Relaxed structures from a DFT study of interstitial H in amorphous In-Ga-Zn oxide (In:Ga:Zn = 1:3:2)

They can include metastable forms and reference structures, such as a clean host or a free molecule. Learned potentials proposed many of the starting structures, and made any amorphous part.

A periodic cell (Ga36HIn12O96Zn24, charge +1), relaxed in r2SCAN:
169
Lattice="12.777 0 0 0 12.777 0 0 0 12.777" pbc="T T T"
O 7.425 0.835 0.005
O 10.2 9.072 0.034
O 0.77 12.656 0.227
O 10.369 1.179 0.303
O 0.393 9.537 0.284
O 8.735 11.3 0.345
Ga 6.952 2.588 0.366
O 2.556 7.243 0.551
Ga 2.34 5.334 0.789
O 3.647 0.97 0.913
O 5.172 8.534 0.938
O 3.074 10.157 0.958
O 1.513 3.057 1.137
Zn 1.259 11.012 1.129
O 5.753 11.445 1.19
Ga 7.377 12.23 1.25
O 9.794 6.333 1.314
Zn 8.287 5.128 1.379
O 6.488 5.96 1.382
Zn 1.659 1.054 1.488
O 3.986 4.794 1.467
In 11.767 5.713 1.476
Ga 6.782 7.885 1.567
Ga 3.469 8.497 1.65
Zn 4.169 2.746 1.802
Zn 11.292 0.578 1.946
In 9.769 9.95 1.915
O 6.163 2.602 2.034
O 1.037 5.459 2.135
O 11.32 11.421 2.186
In 4 11.901 2.187
O 8.078 8.884 2.557
Ga 0.444 3.33 2.666
O 11.468 3.971 2.668
O 0.146 1.441 2.768
O 8.539 3.901 2.816
O 1.94 12.088 2.755
O 8.004 11.901 2.933
In 4.901 5.907 3.116
O 3.317 7.47 3.167
O 10.031 1.276 3.259
O 11.215 8.993 3.255
Ga 10.046 3.049 3.413
O 6.074 7.689 3.509
O 3.47 2.466 3.623
Ga 6.976 3.244 3.558
O 3.746 10.241 3.588
Ga 11.819 10.681 3.802
O 5.167 12.72 3.752
In 1.532 6.486 4.004
O 12.171 6.444 4.088
Ga 6.605 11.705 4.115
O 5.948 4.577 4.305
Zn 0.876 0.763 4.384
O 0.946 3.72 4.41
Ga 7.564 8.586 4.407
Zn 4.632 8.784 4.369
Ga 2.36 11.085 4.448
Zn 9.236 12.763 4.356
Ga 10.854 7.9 4.715
O 0.632 10.418 4.651
Ga 2.79 3.689 4.768
O 3.322 5.446 4.828
Zn 4.176 1.138 4.89
O 7.679 2.308 4.958
O 10.601 11.486 4.991
O 9.236 8.93 5.105
O 6.523 10.096 5.059
O 10.328 3.553 5.201
Ga 11.467 5.079 5.208
O 2.463 0.078 5.338
O 10.078 6.323 5.369
O 7.579 12.446 5.56
O 12.52 1.342 5.854
O 1.554 7.371 5.883
O 7.269 7.317 5.987
Zn 6.262 5.069 6.096
Ga 8.785 3.214 6.183
O 4.503 8.147 6.176
Zn 0.779 9.124 6.179
O 5.224 1.986 6.287
O 11.479 8.849 6.324
Ga 10.096 10.228 6.255
O 2.75 10.491 6.261
Ga 6.857 1.159 6.531
Ga 0.587 2.908 6.48
O 2.462 3.207 6.515
O 12.437 4.524 6.683
Ga 8.811 6.48 6.663
O 8.053 4.784 6.772
Ga 6.964 10.993 6.848
In 3.217 6.509 6.867
Ga 6.032 7.835 7.247
Ga 2.432 12.165 7.179
Ga 11.947 0.405 7.357
O 8.279 1.953 7.418
Ga 3.849 9.573 7.449
O 8.645 10.486 7.403
Zn 3.987 2.643 7.616
O 5.233 5.867 7.552
O 5.805 9.747 7.758
O 11.079 11.447 7.767
O 0.716 12.21 7.845
O 6.315 12.505 7.79
O 3.233 0.836 8.124
O 9.574 7.157 8.13
O 0.805 9.275 8.143
Zn 11.271 8.036 8.214
O 0.449 2.29 8.277
Zn 0.355 5.143 8.335
O 3.202 8.136 8.404
O 10.79 1.331 8.453
O 2.163 5.808 8.648
O 3.464 11.073 8.62
Ga 12.604 10.72 8.709
Zn 4.748 12.58 8.898
O 6.538 7.588 9.032
Ga 1.471 7.697 9.046
Zn 8.919 1.521 9.176
O 12.507 6.861 9.182
Zn 1.873 1.577 9.27
O 4.38 3.602 9.282
In 9.523 10.894 9.279
Ga 5.839 5.88 9.421
Ga 11.684 2.569 9.48
O 11.236 9.571 9.595
Zn 8.508 7.282 9.727
Zn 6.346 9.484 9.727
O 12.55 4.172 9.946
O 7.514 5.343 9.95
O 8.393 9.329 10.102
O 7.27 2.403 10.172
Zn 3.144 5.017 10.199
O 9.933 3.095 10.347
In 2.546 10.29 10.334
Ga 5.464 2.701 10.434
O 0.606 11.242 10.393
O 8.742 12.639 10.351
O 5.049 0.865 10.627
Ga 8.279 3.896 10.669
O 4.447 9.111 10.701
H 4.294 8.152 10.784
O 1.573 8.465 10.75
In 11.687 5.774 10.938
O 4.737 5.952 10.89
Zn 6.829 0.019 10.99
O 12.408 1.637 10.955
O 2.363 1.837 11.078
O 9.787 6.549 11.078
O 6.468 10.881 11.173
O 11.049 11.74 11.424
Ga 12.676 12.672 11.438
In 11.739 9.754 11.613
O 3.488 11.642 11.57
Ga 3.54 0.658 11.844
O 2.015 4.888 11.797
In 0.804 3.177 11.892
Zn 8.062 9.819 11.945
Ga 9.58 12.662 12.087
O 5.526 3.333 12.188
Zn 10.342 2.942 12.385
O 12.406 6.916 12.546
Ga 1.133 7.96 12.474
In 4.909 10.252 12.456
O 8.364 3.736 12.607
O 11.745 4.248 12.585
Ga 9.433 7.403 12.648
Zn 5.321 5.309 12.654
O 7.692 8.038 12.682

A periodic cell (Ga36HIn12O96Zn24, charge +1), relaxed in HSE06:
169
Lattice="12.777 0 0 0 12.777 0 0 0 12.777" pbc="T T T"
O 7.401 0.83 0.018
O 10.208 9.074 0.066
O 0.406 9.543 0.246
O 10.347 1.176 0.326
O 8.732 11.302 0.348
O 0.725 12.656 0.28
Ga 6.938 2.581 0.366
O 2.58 7.251 0.47
Ga 2.343 5.359 0.748
O 3.651 0.954 0.939
O 5.177 8.529 0.934
O 3.082 10.13 0.986
O 1.5 3.057 1.126
Zn 1.282 11.003 1.12
O 5.744 11.438 1.19
Ga 7.366 12.221 1.248
O 9.801 6.323 1.289
Zn 8.289 5.122 1.371
In 11.761 5.697 1.405
O 6.49 5.965 1.374
Zn 1.665 1.049 1.514
O 3.972 4.801 1.456
Ga 6.783 7.887 1.566
Ga 3.469 8.451 1.625
Zn 4.169 2.744 1.816
In 9.766 9.942 1.93
Zn 11.309 0.581 1.963
O 6.164 2.625 2.037
O 1.005 5.555 2.029
O 11.285 11.422 2.224
In 4.002 11.866 2.205
Ga 0.455 3.359 2.644
O 11.475 3.966 2.618
O 8.071 8.893 2.558
O 0.182 1.479 2.825
O 8.554 3.89 2.801
O 1.956 12.075 2.757
O 7.99 11.923 2.933
In 4.912 5.899 3.099
O 3.313 7.41 3.131
O 10.073 1.288 3.291
O 11.195 8.994 3.27
Ga 10.067 3.062 3.407
O 6.072 7.688 3.508
O 3.458 2.47 3.633
Ga 6.992 3.258 3.554
O 3.739 10.227 3.611
Ga 11.804 10.669 3.824
O 5.16 12.696 3.753
In 1.51 6.361 4.004
O 12.159 6.44 4.122
Ga 6.61 11.712 4.124
O 1.031 4.008 4.27
O 5.982 4.605 4.286
Zn 9.242 12.764 4.347
Zn 0.883 0.763 4.426
Ga 7.548 8.589 4.405
Zn 4.585 8.73 4.351
Ga 2.354 11.075 4.452
Ga 10.861 7.875 4.715
O 0.623 10.43 4.657
Ga 2.801 3.71 4.765
Zn 4.172 1.127 4.874
O 3.393 5.443 4.887
O 7.68 2.326 4.957
O 10.588 11.474 5.013
O 9.223 8.892 5.103
O 6.55 10.109 5.071
O 10.33 3.568 5.193
Ga 11.478 5.078 5.232
O 2.462 0.06 5.34
O 10.093 6.316 5.413
O 7.581 12.458 5.56
O 1.575 7.356 5.831
O 12.534 1.362 5.899
O 7.261 7.309 5.998
Zn 6.282 5.134 6.077
Ga 8.783 3.229 6.175
O 4.513 8.159 6.181
Zn 0.774 9.093 6.154
Ga 10.066 10.192 6.235
O 5.226 1.96 6.277
O 11.464 8.851 6.313
O 2.751 10.49 6.268
Ga 6.866 1.163 6.531
O 2.432 3.13 6.466
Ga 0.595 2.863 6.623
O 12.471 4.488 6.68
Ga 8.813 6.491 6.677
O 8.061 4.795 6.772
Ga 6.971 10.997 6.845
In 3.224 6.533 6.853
Ga 2.421 12.149 7.175
Ga 6.033 7.849 7.255
Ga 11.924 0.376 7.364
O 8.286 1.962 7.409
Ga 3.852 9.58 7.449
O 8.649 10.489 7.401
Zn 3.978 2.609 7.587
O 5.243 5.888 7.569
O 5.804 9.756 7.759
O 11.073 11.455 7.803
O 0.703 12.194 7.813
O 6.327 12.503 7.789
O 3.233 0.807 8.114
O 9.576 7.195 8.128
O 0.765 9.264 8.121
Zn 11.283 8.062 8.217
Zn 0.348 5.169 8.334
O 10.807 1.359 8.438
O 0.492 2.276 8.377
O 3.193 8.146 8.384
O 2.163 5.822 8.62
O 3.459 11.064 8.632
Ga 12.61 10.726 8.722
Zn 4.753 12.567 8.888
O 6.558 7.611 9.036
Ga 1.471 7.713 9.03
Zn 8.925 1.525 9.169
O 12.512 6.874 9.174
Zn 1.932 1.534 9.318
O 4.305 3.519 9.285
In 9.526 10.898 9.273
Ga 5.868 5.912 9.421
Ga 11.68 2.563 9.511
O 11.245 9.594 9.623
Zn 8.523 7.311 9.726
Zn 6.343 9.498 9.732
O 12.494 4.193 9.917
O 7.524 5.337 9.943
O 8.4 9.363 10.11
O 7.237 2.396 10.157
Zn 3.148 5.006 10.162
O 9.901 3.068 10.345
In 2.548 10.309 10.345
Ga 5.434 2.679 10.432
O 0.633 11.296 10.375
O 8.763 12.635 10.36
O 5.036 0.84 10.637
Ga 8.249 3.875 10.665
O 1.585 8.488 10.723
O 4.442 9.118 10.709
H 4.278 8.167 10.788
In 11.669 5.789 10.909
O 4.749 5.918 10.865
Zn 6.839 0.018 11.004
O 12.378 1.655 11.006
O 2.327 1.771 11.137
O 9.793 6.586 11.074
O 6.451 10.882 11.186
O 11.074 11.747 11.451
Ga 12.694 12.685 11.46
In 11.714 9.764 11.635
O 3.469 11.624 11.616
O 2.023 4.859 11.771
Ga 3.555 0.638 11.88
In 0.8 3.179 11.901
Zn 8.047 9.831 11.951
Ga 9.596 12.651 12.099
O 5.517 3.316 12.181
Zn 10.334 2.927 12.37
Ga 1.133 7.964 12.435
O 11.734 4.251 12.543
O 12.403 6.931 12.489
In 4.901 10.242 12.468
O 8.34 3.727 12.596
Zn 5.319 5.291 12.645
Ga 9.434 7.417 12.649
O 7.7 8.051 12.691

A periodic cell (Ga36In12O96Zn24), relaxed in r2SCAN:
168
Lattice="12.777 0 0 0 12.777 0 0 0 12.777" pbc="T T T"
O 7.467 0.809 0.001
O 10.218 9.045 0.059
O 10.389 1.179 0.305
Ga 6.832 2.547 0.324
O 2.782 7.216 0.311
O 0.506 9.478 0.31
O 8.761 11.284 0.358
O 0.609 12.661 0.37
Ga 2.404 5.194 0.774
O 5.164 8.402 0.766
O 3.625 0.935 1.011
O 3.132 10.156 1.046
O 1.475 3.161 1.083
Zn 1.289 11.004 1.169
O 9.787 6.301 1.276
O 5.789 11.413 1.291
Ga 7.409 12.233 1.259
Zn 8.257 5.091 1.366
In 11.762 5.735 1.403
Zn 1.692 1.083 1.467
O 6.617 6.013 1.65
Ga 6.807 7.859 1.582
Ga 3.494 8.463 1.631
Zn 4.219 2.737 1.842
O 3.811 4.676 1.808
Zn 11.411 0.546 1.892
O 1.022 5.787 1.905
In 9.772 9.945 1.925
O 6.193 2.527 2.057
O 11.337 11.402 2.207
In 4.015 11.912 2.282
Ga 0.466 3.351 2.638
O 11.507 3.985 2.632
O 8.054 8.926 2.553
O 0.251 1.496 2.801
O 8.602 3.811 2.753
O 1.928 12.067 2.82
O 8.057 11.928 2.942
In 5.001 5.88 3.083
O 3.308 7.452 3.124
O 10.199 1.24 3.273
O 11.213 8.983 3.253
Ga 10.113 3.014 3.38
Ga 7.042 3.204 3.536
O 6.022 7.785 3.537
O 3.402 2.351 3.649
O 3.785 10.274 3.676
Ga 11.827 10.659 3.82
O 5.231 12.738 3.797
In 1.534 6.369 3.945
O 12.151 6.44 4.083
Ga 6.672 11.723 4.14
O 1.118 4.119 4.168
O 5.997 4.503 4.3
Zn 9.3 0.003 4.353
Zn 1.006 0.739 4.368
Ga 7.538 8.609 4.41
Zn 4.534 8.719 4.384
Ga 2.353 11.04 4.501
Ga 2.87 3.726 4.697
Ga 10.859 7.866 4.698
O 0.631 10.376 4.671
Zn 4.199 1.118 4.936
O 7.752 2.269 4.942
O 3.468 5.454 4.893
O 10.647 11.487 5.039
O 9.238 8.923 5.069
O 6.565 10.132 5.106
O 10.362 3.539 5.173
Ga 11.49 5.067 5.193
O 2.515 0.018 5.388
O 10.093 6.3 5.403
O 7.674 12.45 5.573
O 1.572 7.324 5.811
O 12.618 1.305 5.867
O 7.285 7.342 5.992
Zn 6.236 4.982 6.091
Ga 8.822 3.212 6.165
O 4.505 8.151 6.206
Zn 0.777 9.049 6.165
Ga 10.087 10.188 6.245
O 5.282 2.002 6.286
O 11.469 8.82 6.308
O 2.705 10.428 6.314
O 2.465 3.13 6.406
Ga 6.909 1.15 6.519
Ga 0.645 2.818 6.618
O 12.497 4.442 6.631
O 8.058 4.77 6.739
Ga 8.802 6.471 6.666
In 3.223 6.488 6.842
Ga 6.987 10.969 6.858
Ga 6.047 7.848 7.244
Ga 2.42 12.111 7.214
Ga 11.929 0.296 7.296
O 8.304 1.972 7.428
O 8.659 10.443 7.417
O 5.251 5.834 7.52
Ga 3.843 9.543 7.484
Zn 3.974 2.595 7.565
O 5.796 9.751 7.791
O 11.085 11.395 7.8
O 6.334 12.493 7.75
O 0.704 12.169 7.867
O 3.239 0.796 8.103
O 9.578 7.159 8.127
O 0.748 9.209 8.127
Zn 11.285 8.04 8.2
Zn 0.328 5.125 8.301
O 10.845 1.341 8.359
O 0.566 2.301 8.387
O 3.196 8.098 8.412
O 2.135 5.771 8.596
O 3.45 11.039 8.662
Ga 12.627 10.678 8.761
Zn 4.767 12.517 8.851
O 6.541 7.59 9.03
Ga 1.472 7.669 9.04
Zn 8.97 1.501 9.156
O 12.495 6.828 9.15
O 4.282 3.493 9.267
Ga 5.856 5.864 9.347
In 9.531 10.843 9.303
Zn 1.985 1.53 9.354
Ga 11.708 2.515 9.471
O 11.252 9.541 9.646
Zn 8.489 7.3 9.706
O 7.518 5.285 9.834
Zn 6.249 9.47 9.795
O 12.479 4.162 9.914
Zn 3.103 4.922 10.134
O 8.357 9.322 10.114
O 7.193 2.355 10.173
O 9.883 3.021 10.324
O 8.811 12.64 10.336
Ga 5.376 2.624 10.435
In 2.62 10.265 10.435
O 0.652 11.216 10.438
O 5.033 0.748 10.529
Ga 8.215 3.848 10.635
O 4.66 5.925 10.7
O 1.558 8.447 10.736
In 11.62 5.779 10.878
O 4.453 9.142 10.855
Zn 6.883 0.087 10.951
O 12.401 1.599 10.961
O 9.726 6.542 11.061
O 2.347 1.81 11.172
O 6.509 10.95 11.19
O 11.081 11.688 11.472
Ga 12.698 12.64 11.478
In 11.793 9.689 11.669
O 3.396 11.724 11.71
In 0.75 3.202 11.849
O 2.001 4.887 11.756
Zn 4.444 7.43 11.795
Ga 3.663 0.755 11.912
Zn 8.047 9.834 11.952
Ga 9.612 12.644 12.099
O 5.224 2.825 12.25
Zn 10.264 2.937 12.375
O 12.36 6.975 12.428
O 11.677 4.257 12.53
Ga 1.175 7.866 12.455
In 4.92 10.404 12.472
O 8.247 3.705 12.562
Ga 9.407 7.398 12.639
O 7.68 8.052 12.676

A periodic cell (Ga36In12O96Zn24), relaxed in HSE06:
168
Lattice="12.777 0 0 0 12.777 0 0 0 12.777" pbc="T T T"
O 7.446 0.805 0.016
O 10.249 9.04 0.074
O 10.371 1.171 0.314
Ga 6.828 2.545 0.333
O 2.775 7.206 0.29
O 0.507 9.473 0.278
O 8.763 11.281 0.356
O 0.639 12.645 0.361
O 5.175 8.382 0.746
Ga 2.398 5.191 0.775
O 3.633 0.916 1.01
O 3.15 10.122 1.048
O 1.46 3.142 1.097
Zn 1.327 10.989 1.135
O 9.818 6.285 1.252
O 5.785 11.394 1.276
Ga 7.402 12.217 1.254
Zn 8.272 5.093 1.367
In 11.78 5.694 1.369
Zn 1.697 1.052 1.499
O 6.635 6.025 1.649
Ga 6.819 7.864 1.573
Ga 3.507 8.427 1.605
Zn 4.223 2.734 1.836
O 3.816 4.683 1.79
Zn 11.375 0.545 1.916
O 1.021 5.792 1.906
In 9.778 9.927 1.92
O 6.2 2.555 2.066
O 11.297 11.399 2.229
In 4.024 11.882 2.277
O 8.057 8.935 2.55
Ga 0.458 3.324 2.648
O 11.509 3.97 2.618
O 0.245 1.474 2.822
O 8.603 3.83 2.772
O 1.953 12.051 2.796
O 8.034 11.944 2.939
In 5.01 5.879 3.049
O 3.324 7.424 3.1
O 10.189 1.26 3.298
O 11.2 8.978 3.262
Ga 10.108 3.032 3.397
Ga 7.038 3.235 3.546
O 6.024 7.791 3.527
O 3.414 2.374 3.65
O 3.774 10.265 3.684
Ga 11.809 10.649 3.827
O 5.214 12.714 3.789
In 1.537 6.356 3.946
O 12.169 6.433 4.123
Ga 6.667 11.733 4.145
O 1.114 4.114 4.159
O 6.001 4.548 4.294
Zn 9.294 12.771 4.345
Zn 0.964 0.739 4.41
Ga 7.528 8.612 4.4
Zn 4.513 8.695 4.369
Ga 2.348 11.048 4.488
Ga 2.857 3.728 4.704
Ga 10.87 7.851 4.7
O 0.62 10.404 4.664
Zn 4.189 1.113 4.913
O 3.444 5.452 4.909
O 7.735 2.308 4.956
O 10.616 11.461 5.036
O 9.223 8.876 5.078
O 6.589 10.144 5.107
O 10.36 3.552 5.185
Ga 11.498 5.068 5.22
O 2.494 0.016 5.378
O 10.105 6.298 5.415
O 7.659 12.469 5.571
O 1.599 7.354 5.779
O 12.597 1.312 5.904
O 7.267 7.321 5.993
Zn 6.282 5.095 6.064
Ga 8.812 3.232 6.173
O 4.508 8.162 6.204
Zn 0.776 9.061 6.154
Ga 10.061 10.158 6.224
O 5.27 1.961 6.283
O 11.461 8.828 6.294
O 2.7 10.441 6.31
O 2.452 3.104 6.399
Ga 6.909 1.159 6.527
Ga 0.64 2.814 6.648
O 12.508 4.439 6.643
Ga 8.816 6.498 6.666
O 8.077 4.796 6.752
In 3.221 6.509 6.834
Ga 6.99 10.98 6.856
Ga 6.043 7.862 7.246
Ga 2.411 12.113 7.205
Ga 11.925 0.304 7.333
O 8.304 1.982 7.428
O 8.664 10.458 7.408
O 5.249 5.861 7.524
Ga 3.841 9.554 7.47
Zn 3.974 2.582 7.551
O 5.795 9.757 7.782
O 11.086 11.413 7.829
O 6.346 12.492 7.761
O 0.702 12.168 7.862
O 3.236 0.781 8.097
O 9.582 7.208 8.114
O 0.71 9.201 8.121
Zn 11.306 8.061 8.21
Zn 0.333 5.13 8.313
O 10.846 1.358 8.381
O 0.569 2.3 8.412
O 3.178 8.116 8.386
O 2.139 5.788 8.583
O 3.45 11.034 8.658
Ga 12.626 10.688 8.767
Zn 4.767 12.521 8.847
O 6.559 7.605 9.024
Ga 1.469 7.676 9.03
Zn 8.967 1.51 9.162
O 12.499 6.83 9.157
O 4.243 3.442 9.279
Ga 5.877 5.885 9.339
In 9.534 10.851 9.288
Zn 2.003 1.53 9.354
Ga 11.708 2.52 9.493
Zn 8.509 7.321 9.702
O 11.253 9.563 9.665
O 7.52 5.288 9.847
Zn 6.25 9.48 9.788
O 12.46 4.171 9.91
Zn 3.109 4.917 10.122
O 8.366 9.349 10.109
O 7.172 2.358 10.173
O 9.864 3.025 10.331
O 8.821 12.631 10.344
In 2.626 10.264 10.42
O 0.666 11.232 10.427
O 5.021 0.733 10.55
Ga 5.358 2.607 10.451
Ga 8.194 3.842 10.644
O 4.665 5.925 10.671
O 1.582 8.449 10.721
O 4.454 9.142 10.848
In 11.622 5.778 10.874
Zn 6.884 0.082 10.97
O 12.393 1.61 10.986
O 9.752 6.569 11.053
O 2.326 1.768 11.185
O 6.499 10.943 11.197
O 11.105 11.704 11.487
Ga 12.721 12.649 11.481
In 11.787 9.72 11.674
O 3.39 11.692 11.718
O 2.016 4.847 11.762
Zn 4.436 7.424 11.769
Ga 3.643 0.72 11.921
In 0.759 3.186 11.869
Zn 8.043 9.839 11.946
Ga 9.623 12.632 12.1
O 5.233 2.839 12.256
Zn 10.261 2.924 12.364
O 12.388 6.938 12.419
Ga 1.174 7.867 12.429
O 11.685 4.239 12.515
In 4.916 10.387 12.467
O 8.239 3.699 12.565
Ga 9.433 7.403 12.637
O 7.712 8.061 12.684

A periodic cell (Ga36HIn12O96Zn24, charge -1), relaxed in r2SCAN:
169
Lattice="12.777 0 0 0 12.777 0 0 0 12.777" pbc="T T T"
O 7.388 0.832 0.007
O 10.18 9.077 0.085
O 10.336 1.181 0.332
O 2.772 7.198 0.278
O 0.532 9.488 0.265
O 8.747 11.31 0.301
O 0.69 12.638 0.332
Ga 6.797 2.567 0.361
O 5.151 8.363 0.728
Ga 2.386 5.163 0.804
O 3.638 0.88 1.044
O 1.489 3.181 1.129
O 3.16 10.14 1.117
Zn 1.329 10.995 1.16
O 9.775 6.296 1.289
O 5.809 11.38 1.283
Ga 7.414 12.249 1.251
Zn 8.257 5.072 1.383
Zn 1.703 1.053 1.487
In 11.752 5.745 1.461
Ga 6.789 7.847 1.561
Ga 3.484 8.415 1.593
O 6.617 6.006 1.663
Zn 4.228 2.722 1.813
O 3.802 4.672 1.841
Zn 11.366 0.509 1.91
O 1.023 5.836 1.904
In 9.696 10.028 1.946
O 6.198 2.539 2.108
O 11.392 11.352 2.141
In 4.067 11.885 2.336
O 8.019 8.921 2.536
Ga 0.457 3.32 2.673
O 11.514 3.984 2.696
O 0.242 1.47 2.78
O 8.617 3.816 2.796
O 1.957 12.063 2.835
O 8.153 11.875 2.893
In 5.014 5.864 3.105
O 3.29 7.477 3.12
O 11.143 8.878 3.157
O 10.166 1.213 3.271
Ga 10.114 2.987 3.415
O 5.993 7.784 3.531
Ga 7.062 3.199 3.585
O 3.42 2.314 3.653
Ga 11.869 10.507 3.714
O 3.852 10.328 3.786
O 5.35 12.759 3.772
In 1.548 6.366 3.95
O 12.162 6.405 4.071
Ga 6.798 11.737 4.118
O 1.173 4.119 4.154
Zn 1.112 0.796 4.348
O 6.029 4.511 4.333
Ga 7.521 8.595 4.373
Zn 4.485 8.682 4.377
O 0.68 10.187 4.522
Ga 2.337 11.019 4.51
Zn 9.53 0.079 4.645
Ga 2.939 3.744 4.654
Ga 10.849 7.804 4.654
O 3.509 5.484 4.84
Zn 4.263 1.078 4.928
O 10.635 11.232 4.901
O 7.785 2.289 5.005
O 9.206 8.771 5.097
O 6.619 10.143 5.092
O 10.39 3.504 5.208
Ga 11.519 5.028 5.2
O 10.107 6.239 5.398
O 2.579 12.769 5.381
O 7.707 12.462 5.606
O 0.026 1.417 5.836
O 1.597 7.282 5.833
O 7.223 7.272 5.975
H 10.345 0.628 6.107
Zn 6.268 5.027 6.122
Ga 8.858 3.231 6.223
O 4.505 8.142 6.229
Zn 0.773 9.014 6.158
Ga 10.078 10.086 6.238
O 5.328 1.985 6.279
O 11.475 8.738 6.263
O 2.576 10.405 6.337
O 2.578 3.265 6.405
Ga 6.966 1.175 6.566
Ga 0.778 2.867 6.641
O 12.549 4.454 6.634
Ga 8.816 6.505 6.644
O 8.089 4.794 6.78
Ga 6.991 11.027 6.839
In 3.241 6.447 6.867
Ga 11.675 0.314 7.013
Ga 6.108 8.047 7.181
Ga 2.311 12.161 7.215
O 8.593 10.32 7.379
O 8.326 2.017 7.513
Zn 4.053 2.64 7.518
Ga 3.774 9.562 7.467
O 5.112 5.548 7.566
O 0.519 12.148 7.617
O 5.75 9.839 7.767
O 10.96 11.304 7.754
O 6.372 12.527 7.801
O 3.236 0.809 8.053
O 9.544 7.239 8.11
O 0.637 9.184 8.128
Zn 11.291 8.062 8.219
Zn 0.287 5.122 8.336
O 10.978 1.327 8.443
O 0.792 2.46 8.444
O 3.143 8.125 8.407
O 2.09 5.799 8.615
O 3.407 11.064 8.642
Ga 12.559 10.736 8.686
Zn 4.742 12.544 8.826
O 6.469 7.601 8.929
Ga 1.418 7.667 9.028
Zn 9.121 1.53 9.185
O 12.444 6.812 9.189
Ga 5.826 5.881 9.28
In 9.467 10.799 9.257
Zn 2.306 1.828 9.405
Ga 11.946 2.458 9.432
O 3.971 3.283 9.386
Zn 8.461 7.277 9.704
O 11.216 9.564 9.681
Zn 6.21 9.489 9.787
O 7.481 5.349 9.86
O 12.444 4.163 9.957
Zn 3.03 4.95 10.138
O 8.28 9.298 10.098
O 7.026 2.417 10.207
O 0.681 11.285 10.307
O 8.821 12.643 10.326
O 9.771 3.053 10.366
In 2.589 10.235 10.39
O 4.955 0.72 10.588
Ga 5.234 2.613 10.555
Ga 8.115 3.859 10.649
O 4.639 5.89 10.653
O 1.546 8.424 10.727
O 4.449 9.126 10.837
Zn 6.873 0.127 10.942
In 11.57 5.759 10.921
O 12.36 1.619 11.039
O 9.708 6.58 11.079
O 6.479 10.975 11.173
O 2.279 1.74 11.288
Ga 0.009 12.648 11.436
O 11.154 11.715 11.499
In 11.757 9.7 11.694
O 3.336 11.63 11.738
O 1.976 4.866 11.785
Zn 4.421 7.401 11.751
In 0.714 3.194 11.922
Zn 8.02 9.843 11.939
Ga 3.587 0.647 11.958
Ga 9.661 12.638 12.066
Zn 10.235 2.921 12.331
O 5.149 2.877 12.361
Ga 1.15 7.845 12.442
O 12.328 6.974 12.453
In 4.911 10.381 12.473
O 8.181 3.731 12.587
O 11.648 4.251 12.584
Ga 9.402 7.419 12.669
O 7.665 8.056 12.666
